Relaxed structures: R-3m Sb2Te3(0001) on P-3m1 MgAl2C2(0001)

4 cells of Sb2Te3(0001) on 7 of MgAl2C2(0001), with [11-20] along [5-4-10]; the film is strained by +4.0% and +4.0% in the plane and −5.5% along its normal. The learned potential PET-MAD placed the film on the substrate, for up to three pairs of terminations. DFT then relaxed up to 6 Å on each side of the interface, with the rest of the substrate held and the rest of the film rigid, and the same atoms of each slab alone.

The interface (56 Al, 56 C, 28 Mg, 24 Sb and 36 Te atoms), relaxed in r2SCAN+rVV10:
200
Lattice="-1.6831 8.7457 0 -6.7324 -5.8304 0 0 0 64" pbc="T T F"
Al -6.733 -1.94 6.602
Al -3.367 -1.94 6.602
Al -5.05 0.975 6.602
Al -1.684 0.975 6.602
Al -6.733 3.891 6.602
Al -3.367 3.891 6.602
Al -1.684 6.806 6.602
C -6.733 -3.885 7.033
C -5.05 -0.969 7.033
C -1.683 -0.969 7.033
C -6.733 1.946 7.033
C -3.367 1.946 7.033
C -5.05 4.861 7.033
C -1.683 4.861 7.033
Mg -6.732 -5.827 8.619
Mg -5.048 -2.911 8.619
Mg -6.732 0.004 8.619
Mg -3.365 0.004 8.619
Mg -5.048 2.919 8.619
Mg -1.682 2.919 8.619
Mg -3.365 5.834 8.619
C -6.732 -1.942 10.175
C -3.366 -1.942 10.175
C -5.049 0.973 10.175
C -1.682 0.973 10.175
C -6.732 3.888 10.175
C -3.365 3.888 10.175
C -1.682 6.803 10.175
Al -6.733 -3.886 10.636
Al -5.05 -0.971 10.636
Al -1.684 -0.971 10.636
Al -6.733 1.945 10.636
Al -3.367 1.945 10.636
Al -5.05 4.86 10.636
Al -1.684 4.86 10.636
Al -6.732 -1.943 12.367
Al -3.366 -1.944 12.367
Al -5.049 0.972 12.367
Al -1.683 0.972 12.367
Al -6.732 3.887 12.367
Al -3.366 3.887 12.367
Al -1.683 6.802 12.367
C -6.732 -3.887 12.832
C -5.049 -0.972 12.832
C -1.683 -0.972 12.832
C -6.732 1.944 12.832
C -3.366 1.944 12.832
C -5.049 4.859 12.832
C -1.683 4.859 12.832
Mg -5.049 -2.915 14.385
Mg -6.732 0 14.385
Mg -3.366 0 14.385
Mg 0 0 14.385
Mg -5.049 2.915 14.385
Mg -1.683 2.915 14.385
Mg -3.366 5.831 14.385
C -6.732 -1.943 15.939
C -3.366 -1.944 15.939
C -5.049 0.972 15.939
C -1.683 0.972 15.939
C -6.732 3.887 15.939
C -3.366 3.887 15.939
C -1.683 6.802 15.939
Al -6.732 -3.887 16.403
Al -5.049 -0.972 16.403
Al -1.683 -0.972 16.403
Al -6.732 1.944 16.403
Al -3.366 1.944 16.403
Al -5.049 4.859 16.403
Al -1.683 4.859 16.403
Al -6.732 -1.943 18.128
Al -3.366 -1.944 18.128
Al -5.049 0.972 18.128
Al -1.683 0.972 18.128
Al -6.732 3.887 18.128
Al -3.366 3.887 18.128
Al -1.683 6.802 18.128
C -6.732 -3.887 18.592
C -5.049 -0.972 18.592
C -1.683 -0.972 18.592
C -6.732 1.944 18.592
C -3.366 1.944 18.592
C -5.049 4.859 18.592
C -1.683 4.859 18.592
Mg -5.049 -2.915 20.146
Mg -6.732 0 20.146
Mg -3.366 0 20.146
Mg 0 0 20.146
Mg -5.049 2.915 20.146
Mg -1.683 2.915 20.146
Mg -3.366 5.831 20.146
C -6.732 -1.943 21.699
C -3.366 -1.944 21.699
C -5.049 0.972 21.699
C -1.683 0.972 21.699
C -6.732 3.887 21.699
C -3.366 3.887 21.699
C -1.683 6.802 21.699
Al -6.732 -3.887 22.164
Al -5.049 -0.972 22.164
Al -1.683 -0.972 22.164
Al -6.732 1.944 22.164
Al -3.366 1.944 22.164
Al -5.049 4.859 22.164
Al -1.683 4.859 22.164
Al -6.729 -1.948 23.899
Al -3.366 -1.944 23.903
Al -5.046 0.974 23.908
Al -1.688 0.97 23.899
Al -6.737 3.888 23.908
Al -3.365 3.892 23.899
Al -1.682 6.797 23.908
C -6.739 -3.888 24.343
C -5.048 -0.972 24.35
C -1.684 -0.973 24.35
C -6.732 1.943 24.338
C -3.364 1.949 24.343
C -5.05 4.859 24.35
C -1.679 4.854 24.342
Mg -6.713 -0.015 25.928
Mg -0.021 -0.008 25.927
Mg -5.044 2.938 25.927
Mg -1.683 2.915 25.91
Mg -5.03 -2.902 25.959
Mg -3.364 -0.023 25.959
Mg -3.386 5.84 25.959
C -5.044 0.987 27.439
C -6.747 3.885 27.438
C -1.673 6.791 27.436
C -6.722 -1.943 27.469
C -3.366 -1.943 27.496
C -1.689 0.964 27.471
C -3.37 3.897 27.468
Al -6.743 -3.886 27.918
Al -6.734 1.946 27.883
Al -3.366 1.956 27.917
Al -1.678 4.855 27.916
Al -5.048 -0.958 28
Al -1.676 -0.976 27.999
Al -5.061 4.859 27.999
Te -5.028 -0.146 30.804
Te -1.675 2.907 30.789
Te -5.776 4.432 30.802
Te -2.636 7.335 30.8
Sb -3.358 -1.952 32.427
Sb -6.851 -4.896 32.508
Sb -7.475 -0.593 32.493
Sb -4.146 2.563 32.509
Te -2.464 0.524 34.349
Te -6.721 1.944 34.344
Te -5.944 -2.412 34.352
Te -3.346 4.787 34.359
Sb -5.041 -0.006 36.288
Sb -1.675 2.909 36.288
Sb -5.883 4.367 36.288
Sb -2.517 7.282 36.288
Te -6.723 -4.864 37.907
Te -3.357 -1.948 37.907
Te -7.565 -0.491 37.907
Te -4.199 2.425 37.907
Te -5.878 -2.434 40.691
Te -2.511 0.481 40.691
Te -6.719 1.938 40.691
Te -3.353 4.854 40.691
Sb -5.038 -0.005 42.311
Sb -1.672 2.91 42.311
Sb -5.88 4.368 42.311
Sb -2.513 7.283 42.311
Te -6.721 -4.864 44.2
Te -3.355 -1.948 44.2
Te -7.563 -0.491 44.2
Te -4.196 2.425 44.2
Sb -5.883 -2.435 46.091
Sb -2.517 0.48 46.091
Sb -6.724 1.938 46.091
Sb -3.358 4.853 46.091
Te -5.04 -0.005 47.71
Te -1.674 2.91 47.71
Te -5.882 4.368 47.71
Te -2.515 7.283 47.71
Te -6.719 -4.864 50.495
Te -3.353 -1.948 50.495
Te -7.561 -0.491 50.495
Te -4.195 2.424 50.495
Sb -5.88 -2.435 52.114
Sb -2.514 0.481 52.114
Sb -6.721 1.938 52.114
Sb -3.355 4.853 52.114
Te -5.04 -0.004 54.004
Te -1.674 2.911 54.004
Te -5.882 4.369 54.004
Te -2.516 7.284 54.004
Sb -6.726 -4.864 55.916
Sb -3.36 -1.949 55.916
Sb -7.568 -0.491 55.916
Sb -4.202 2.424 55.916
Te -5.882 -2.435 57.529
Te -2.515 0.481 57.529
Te -6.723 1.938 57.529
Te -3.357 4.854 57.529

The strained slab of R-3m Sb2Te3(0001) alone (24 Sb and 36 Te atoms), relaxed in r2SCAN+rVV10:
60
Lattice="-1.6831 8.7457 0 -6.7324 -5.8304 0 0 0 40.32" pbc="T T F"
Te -5.036 -0.01 6.827
Te -1.669 2.902 6.832
Te -5.875 4.361 6.832
Te -2.511 7.276 6.827
Sb -6.715 -4.868 8.445
Sb -3.351 -1.952 8.445
Sb -7.558 -0.496 8.444
Sb -4.191 2.42 8.445
Te -5.879 -2.438 10.357
Te -2.512 0.478 10.358
Te -6.72 1.934 10.357
Te -3.354 4.851 10.356
Sb -5.04 -0.01 12.252
Sb -1.674 2.906 12.252
Sb -5.881 4.363 12.252
Sb -2.515 7.279 12.252
Te -6.722 -4.867 13.871
Te -3.356 -1.952 13.871
Te -7.564 -0.495 13.871
Te -4.197 2.421 13.871
Te -5.877 -2.438 16.655
Te -2.51 0.477 16.655
Te -6.718 1.935 16.655
Te -3.352 4.85 16.655
Sb -5.037 -0.009 18.275
Sb -1.671 2.906 18.275
Sb -5.878 4.364 18.275
Sb -2.512 7.279 18.275
Te -6.72 -4.867 20.163
Te -3.354 -1.952 20.163
Te -7.561 -0.494 20.163
Te -4.195 2.421 20.163
Sb -5.882 -2.439 22.055
Sb -2.515 0.476 22.055
Sb -6.723 1.934 22.055
Sb -3.357 4.849 22.055
Te -5.039 -0.009 23.674
Te -1.673 2.906 23.674
Te -5.88 4.364 23.674
Te -2.514 7.279 23.674
Te -6.718 -4.867 26.459
Te -3.352 -1.952 26.459
Te -7.56 -0.495 26.459
Te -4.193 2.421 26.459
Sb -5.878 -2.438 28.078
Sb -2.512 0.477 28.078
Sb -6.72 1.934 28.078
Sb -3.354 4.85 28.078
Te -5.039 -0.008 29.968
Te -1.673 2.907 29.968
Te -5.881 4.365 29.968
Te -2.515 7.28 29.968
Sb -6.725 -4.868 31.88
Sb -3.359 -1.953 31.88
Sb -7.567 -0.495 31.88
Sb -4.201 2.42 31.88
Te -5.88 -2.438 33.493
Te -2.514 0.477 33.493
Te -6.722 1.934 33.493
Te -3.356 4.85 33.493
